Relaxed structures from a DFT study of 2,2,6,6-tetramethyl-3,5-heptanedione (enol) adsorbed on amorphous SiO2 with 4.1 F per nm²

They can include metastable forms and reference structures, such as a clean host or a free molecule. Learned potentials proposed many of the starting structures, and made any amorphous part.

A slab (C11F6H26O56Si29), relaxed in r2SCAN+rVV10 with the first 34 atoms held:
128
Lattice="12.0481 0 0 -0.1842 12.0409 0 0 0 34" pbc="T T F"
H 6.495 8.504 5
H 1.397 2.37 5.221
H 5.891 4.253 5.189
H 11.44 11.547 5.236
O 0.269 11.591 5.618
O 0.771 2.226 5.933
O 8.161 3.645 6.092
H 10.633 4.226 6.212
Si 6.606 3.958 6.436
Si 6.571 8.685 6.449
Si 0.771 0.764 6.654
O 7.192 10.182 6.744
H 2.94 4.14 6.884
Si 9.444 3.98 7.027
O 5.941 2.668 7.147
O 7.549 7.546 7.092
O 5.076 8.57 7.086
O 2.237 0.405 7.21
O 6.488 5.182 7.481
O 9.145 0.083 7.704
O 11.695 0.874 7.784
O 9.067 5.368 7.81
O 3.884 10.753 7.875
O 9.703 2.679 7.951
Si 7.654 6.183 7.968
Si 7.948 10.878 8
Si 3.326 0.06 8.346
Si 10.2 1.178 8.301
Si 4.285 9.267 8.312
O 8.806 9.659 8.647
O 2.967 8.441 8.835
O 6.863 11.426 9.101
O 5.329 9.28 9.562
O 2.308 11.819 9.685
Si 3.01 4.295 8.326
O 3.007 5.889 8.473
O 4.472 1.162 8.66
Si 5.356 2.516 8.659
O 4.379 3.746 8.988
O 1.796 3.569 9.115
O 7.316 6.455 9.521
Si 2.841 7.024 9.579
O 6.538 2.624 9.777
O 10.351 1.105 9.904
Si 9.183 9.487 10.223
O 1.396 6.793 10.284
O 11.739 3.294 10.548
O 10.657 10.043 10.502
Si 1.312 3.317 10.644
O 4.122 7.04 10.589
O 9.012 7.971 10.738
Si 7.101 11.5 10.709
O 9.048 3.19 10.753
Si 10.464 2.381 10.907
Si 4.971 8.397 10.924
Si 7.614 2.451 10.971
Si 7.671 7.086 10.957
Si 2.008 0.291 11.134
O 7.957 0.875 11.057
O 8.142 10.351 11.101
O 1.955 1.92 11.19
O 0.333 11.799 11.38
O 6.409 7.95 11.52
O 1.752 4.579 11.581
O 5.851 11.367 11.737
Si 1.217 6.107 11.756
Si 11.398 10.612 11.819
O 4.011 9.269 11.885
O 8.008 5.936 12.034
O 2.776 11.636 12.246
O 10.726 1.851 12.402
O 11.767 6.044 12.405
O 0.165 9.338 12.38
O 7.094 2.826 12.465
O 1.941 7.238 12.687
O 10.347 11.279 12.879
Si 3.36 10.294 12.957
Si 1.135 8.488 13.365
Si 5.894 11.396 13.378
Si 10.262 0.734 13.459
Si 8.571 5.679 13.509
F 9.202 4.233 13.572
Si 7.37 1.942 13.807
H 2.93 2.375 13.76
O 6.186 0.855 13.933
O 8.74 1.085 13.854
Si 11.341 6.462 13.928
O 9.742 6.705 13.933
O 2.239 9.552 13.864
F 7.116 10.537 13.872
O 4.54 10.76 13.951
H 1.273 2.869 14.114
O 2.77 4.977 14.316
H 3.336 6.353 14.425
O 0.116 7.774 14.421
C 2.155 2.376 14.528
F 7.403 5.766 14.545
F 11.132 0.881 14.761
H 1.892 1.342 14.765
F 11.661 5.281 14.915
O 3.781 7.127 14.939
F 7.279 2.895 15.045
C 3.018 4.524 15.461
H 5.751 8.586 15.5
H 4.696 2.368 15.644
C 2.64 3.082 15.791
C 3.997 6.641 16.146
C 3.864 2.342 16.349
H 3.44 9.284 16.3
H 6.66 7.355 16.387
H 3.604 1.296 16.525
H 0.639 3.619 16.469
C 3.639 5.349 16.45
C 5.926 8.156 16.485
C 1.52 3.096 16.843
H 1.232 2.068 17.076
C 4.619 7.633 17.1
H 6.345 8.931 17.131
H 4.207 2.767 17.294
C 3.629 8.801 17.259
H 3.832 4.958 17.435
H 2.677 8.456 17.668
H 1.843 3.578 17.767
H 4.049 9.54 17.944
H 5.597 6.173 18.386
C 4.905 7.014 18.465
H 3.991 6.669 18.952
H 5.363 7.765 19.111

A slab (C11F6H26O56Si29), relaxed in r2SCAN+rVV10 with the first 34 atoms held:
128
Lattice="12.0481 0 0 -0.1842 12.0409 0 0 0 34" pbc="T T F"
H 6.495 8.504 5
H 1.397 2.37 5.221
H 5.891 4.253 5.189
H 11.44 11.547 5.236
O 0.269 11.591 5.618
O 0.771 2.226 5.933
O 8.161 3.645 6.092
H 10.633 4.226 6.212
Si 6.606 3.958 6.436
Si 6.571 8.685 6.449
Si 0.771 0.764 6.654
O 7.192 10.182 6.744
H 2.94 4.14 6.884
Si 9.444 3.98 7.027
O 5.941 2.668 7.147
O 7.549 7.546 7.092
O 5.076 8.57 7.086
O 2.237 0.405 7.21
O 6.488 5.182 7.481
O 9.145 0.083 7.704
O 11.695 0.874 7.784
O 9.067 5.368 7.81
O 3.884 10.753 7.875
O 9.703 2.679 7.951
Si 7.654 6.183 7.968
Si 7.948 10.878 8
Si 3.326 0.06 8.346
Si 10.2 1.178 8.301
Si 4.285 9.267 8.312
O 8.806 9.659 8.647
O 2.967 8.441 8.835
O 6.863 11.426 9.101
O 5.329 9.28 9.562
O 2.308 11.819 9.685
Si 3.011 4.296 8.33
O 3.007 5.891 8.47
O 4.472 1.163 8.659
Si 5.359 2.516 8.662
O 4.383 3.748 8.988
O 1.803 3.585 9.143
O 7.3 6.46 9.518
Si 2.842 7.024 9.577
O 6.537 2.622 9.786
O 10.348 1.101 9.903
Si 9.187 9.477 10.222
O 1.394 6.795 10.279
O 10.667 10.013 10.503
O 11.738 3.284 10.554
O 4.12 7.038 10.589
Si 1.309 3.31 10.666
O 8.996 7.962 10.739
Si 7.109 11.494 10.706
O 9.048 3.186 10.759
Si 10.461 2.371 10.913
Si 4.955 8.406 10.923
Si 7.615 2.444 10.979
Si 7.645 7.091 10.955
Si 2.01 0.287 11.139
O 7.96 0.87 11.057
O 8.156 10.353 11.098
O 1.961 1.917 11.204
O 0.327 11.806 11.357
O 6.393 7.965 11.524
O 1.719 4.58 11.62
Si 1.183 6.114 11.744
O 5.857 11.346 11.724
Si 11.415 10.605 11.808
O 3.976 9.271 11.866
O 7.944 5.933 12.037
O 2.761 11.622 12.261
O 10.72 1.837 12.404
O 11.725 6.08 12.372
O 0.225 9.349 12.352
O 7.108 2.802 12.481
O 1.932 7.193 12.713
O 10.365 11.258 12.876
H 3.841 4.565 13.001
Si 3.357 10.289 12.975
Si 1.143 8.477 13.361
Si 5.918 11.359 13.364
Si 10.277 0.712 13.463
Si 8.526 5.735 13.514
F 9.155 4.293 13.616
H 5.465 4.372 13.671
Si 7.379 1.902 13.816
C 4.502 4.861 13.814
H 4.66 5.941 13.764
F 7.155 10.514 13.844
O 6.197 0.815 13.93
O 8.752 1.052 13.862
Si 11.28 6.509 13.889
O 9.692 6.793 13.866
O 2.279 9.487 13.887
O 4.585 10.691 13.934
O 2.863 2.597 14.179
H 2.684 1.606 14.388
O 0.084 7.795 14.397
H 1.873 4.937 14.535
F 7.391 5.87 14.58
F 11.154 0.863 14.756
F 11.538 5.318 14.881
F 7.291 2.854 15.058
O 2.776 0.369 15.231
C 3.582 3.018 15.202
C 3.894 4.496 15.176
C 2.551 5.224 15.337
H 2.714 6.303 15.303
C 3.477 0.796 16.181
C 3.933 2.15 16.207
H 5.039 5.983 16.218
H 3.4 10.058 16.23
H 5.785 4.388 16.256
C 4.832 4.915 16.304
H 2.074 4.974 16.287
H 5.571 11.304 16.51
H 4.533 2.504 17.029
H 1.936 10.605 17.04
C 3.02 10.533 17.133
H 4.38 4.741 17.283
C 3.649 11.907 17.34
C 5.177 11.767 17.417
H 5.855 0.69 17.552
H 3.255 9.894 17.988
H 5.442 11.128 18.262
C 3.306 0.478 18.647
H 2.225 0.624 18.602
H 3.77 1.441 18.866
H 3.339 11.843 19.477

A slab (C11F6H26O56Si29), relaxed in r2SCAN+rVV10 with the first 34 atoms held:
128
Lattice="12.0481 0 0 -0.1842 12.0409 0 0 0 34" pbc="T T F"
H 6.495 8.504 5
H 1.397 2.37 5.221
H 5.891 4.253 5.189
H 11.44 11.547 5.236
O 0.269 11.591 5.618
O 0.771 2.226 5.933
O 8.161 3.645 6.092
H 10.633 4.226 6.212
Si 6.606 3.958 6.436
Si 6.571 8.685 6.449
Si 0.771 0.764 6.654
O 7.192 10.182 6.744
H 2.94 4.14 6.884
Si 9.444 3.98 7.027
O 5.941 2.668 7.147
O 7.549 7.546 7.092
O 5.076 8.57 7.086
O 2.237 0.405 7.21
O 6.488 5.182 7.481
O 9.145 0.083 7.704
O 11.695 0.874 7.784
O 9.067 5.368 7.81
O 3.884 10.753 7.875
O 9.703 2.679 7.951
Si 7.654 6.183 7.968
Si 7.948 10.878 8
Si 3.326 0.06 8.346
Si 10.2 1.178 8.301
Si 4.285 9.267 8.312
O 8.806 9.659 8.647
O 2.967 8.441 8.835
O 6.863 11.426 9.101
O 5.329 9.28 9.562
O 2.308 11.819 9.685
Si 3.012 4.297 8.329
O 3.008 5.892 8.469
O 4.471 1.164 8.658
Si 5.359 2.516 8.662
O 4.383 3.749 8.987
O 1.802 3.591 9.144
O 7.3 6.457 9.518
Si 2.842 7.024 9.577
O 6.537 2.622 9.785
O 10.349 1.102 9.902
Si 9.181 9.476 10.224
O 1.395 6.795 10.281
O 11.735 3.291 10.549
O 10.661 10.01 10.51
O 4.12 7.039 10.59
Si 1.306 3.312 10.665
O 8.995 7.96 10.739
Si 7.104 11.496 10.708
O 9.046 3.188 10.757
Si 10.461 2.375 10.909
Si 4.959 8.404 10.923
Si 7.614 2.444 10.977
Si 7.646 7.087 10.956
Si 2.003 0.288 11.134
O 7.963 0.87 11.052
O 8.149 10.35 11.1
O 1.949 1.916 11.198
O 0.319 11.808 11.347
O 6.395 7.962 11.524
O 1.712 4.579 11.626
Si 1.181 6.115 11.744
O 5.855 11.36 11.733
Si 11.416 10.605 11.808
O 3.989 9.266 11.879
O 7.943 5.93 12.039
O 2.75 11.608 12.248
O 0.237 9.354 12.348
O 10.725 1.839 12.399
O 11.721 6.087 12.371
O 7.109 2.8 12.479
O 1.931 7.189 12.718
O 10.375 11.258 12.885
H 3.837 4.764 13.019
Si 3.354 10.288 12.973
Si 1.145 8.476 13.361
Si 5.908 11.37 13.375
Si 10.28 0.716 13.457
Si 8.528 5.729 13.514
F 9.172 4.292 13.606
H 5.437 4.413 13.659
Si 7.384 1.904 13.814
F 7.133 10.503 13.849
O 8.754 1.047 13.851
O 3.35 2.498 13.921
C 4.506 4.943 13.858
H 4.727 6.011 13.916
Si 11.275 6.516 13.887
O 9.688 6.795 13.868
O 2.282 9.483 13.895
O 4.562 10.723 13.943
O 6.205 0.819 13.954
H 2.834 1.185 14.274
O 0.079 7.803 14.397
H 1.87 5.041 14.576
F 7.4 5.849 14.589
F 11.151 0.883 14.754
O 2.513 0.44 14.929
F 11.54 5.325 14.879
F 7.316 2.861 15.054
C 3.481 3.008 15.063
C 3.876 4.479 15.171
C 2.561 5.242 15.394
H 2.761 6.316 15.431
C 2.693 0.97 16.121
H 0.645 11.044 16.117
C 3.179 2.252 16.237
H 5.728 4.146 16.276
C 4.822 4.747 16.344
H 2.073 4.946 16.324
H 5.116 5.798 16.332
H 3.081 10.372 16.293
H 0.195 0.327 17.098
C 0.741 11.558 17.073
H 3.309 2.691 17.212
C 3.16 10.918 17.232
C 2.351 0.052 17.271
H 4.345 4.551 17.305
H 4.188 11.269 17.342
H 0.506 10.854 17.874
H 2.941 10.233 18.054
C 2.451 0.761 18.619
H 1.77 1.613 18.675
H 3.465 1.111 18.817
H 2.18 0.062 19.412

A slab (C11F6H26O56Si29), relaxed in r2SCAN+rVV10 with the first 34 atoms held:
128
Lattice="12.0481 0 0 -0.1842 12.0409 0 0 0 34" pbc="T T F"
H 6.495 8.504 5
H 1.397 2.37 5.221
H 5.891 4.253 5.189
H 11.44 11.547 5.236
O 0.269 11.591 5.618
O 0.771 2.226 5.933
O 8.161 3.645 6.092
H 10.633 4.226 6.212
Si 6.606 3.958 6.436
Si 6.571 8.685 6.449
Si 0.771 0.764 6.654
O 7.192 10.182 6.744
H 2.94 4.14 6.884
Si 9.444 3.98 7.027
O 5.941 2.668 7.147
O 7.549 7.546 7.092
O 5.076 8.57 7.086
O 2.237 0.405 7.21
O 6.488 5.182 7.481
O 9.145 0.083 7.704
O 11.695 0.874 7.784
O 9.067 5.368 7.81
O 3.884 10.753 7.875
O 9.703 2.679 7.951
Si 7.654 6.183 7.968
Si 7.948 10.878 8
Si 3.326 0.06 8.346
Si 10.2 1.178 8.301
Si 4.285 9.267 8.312
O 8.806 9.659 8.647
O 2.967 8.441 8.835
O 6.863 11.426 9.101
O 5.329 9.28 9.562
O 2.308 11.819 9.685
Si 3.01 4.297 8.329
O 3 5.892 8.464
O 4.468 1.166 8.658
Si 5.354 2.518 8.656
O 4.383 3.752 8.985
O 1.809 3.582 9.15
O 7.313 6.454 9.52
Si 2.847 7.022 9.576
O 6.536 2.625 9.77
O 10.346 1.106 9.903
Si 9.188 9.487 10.226
O 1.404 6.79 10.287
O 11.74 3.289 10.546
O 10.66 10.032 10.533
O 4.133 7.028 10.578
O 9.038 3.197 10.742
Si 1.311 3.308 10.671
O 9.012 7.968 10.735
Si 7.103 11.501 10.708
Si 10.454 2.387 10.899
Si 4.977 8.39 10.918
Si 7.607 2.454 10.966
Si 7.673 7.082 10.954
Si 2.008 0.276 11.144
O 7.951 0.88 11.056
O 8.146 10.354 11.099
O 1.959 1.912 11.218
O 0.326 11.8 11.385
O 6.413 7.946 11.519
O 1.722 4.573 11.635
Si 1.179 6.111 11.75
O 5.849 11.357 11.727
O 4.015 9.244 11.882
Si 11.397 10.617 11.851
O 7.999 5.925 12.027
O 2.773 11.588 12.234
O 10.699 1.866 12.395
O 11.708 6.066 12.35
O 0.178 9.353 12.421
O 7.07 2.835 12.451
O 1.906 7.188 12.733
O 10.339 11.299 12.895
Si 3.367 10.264 12.964
Si 1.115 8.472 13.408
Si 5.893 11.389 13.368
Si 10.229 0.756 13.454
Si 8.529 5.669 13.514
F 9.146 4.218 13.595
O 8.699 1.092 13.837
Si 7.33 1.947 13.796
O 6.15 0.856 13.91
Si 11.303 6.439 13.893
O 9.708 6.682 13.944
O 2.292 9.466 13.878
F 7.137 10.564 13.865
O 4.559 10.725 13.944
H 2.711 2.388 14.131
O 0.078 7.729 14.424
F 7.35 5.785 14.532
H 1.187 3.073 14.724
F 11.071 0.98 14.759
F 11.659 5.22 14.824
O 2.016 0.156 14.999
C 2.241 2.913 14.963
F 7.227 2.894 15.038
H 1.234 11.331 15.034
H 2.718 3.889 15.073
O 0.226 10.482 15.535
H 9.8 9.898 15.614
H 4.308 1.242 15.714
C 1.699 0.792 16.1
C 2.395 2.12 16.273
H 9.253 11.443 16.293
C 3.886 1.836 16.524
C 9.594 10.435 16.541
H 4.434 2.779 16.583
C -0.074 11.083 16.607
H 11.475 8.473 16.899
C 0.782 0.238 16.975
H 8.784 9.926 17.067
H 0.755 3.137 17.28
C 1.816 2.928 17.431
C 10.845 10.481 17.434
H 4.028 1.296 17.463
H 2.341 3.882 17.502
C 11.26 9.047 17.799
H 0.509 0.766 17.871
H 10.451 8.559 18.346
H 1.939 2.411 18.386
H 0.102 9.046 18.432
H 10.407 0.25 18.477
C 10.541 11.271 18.704
H 9.731 10.783 19.249
H 11.407 11.317 19.367
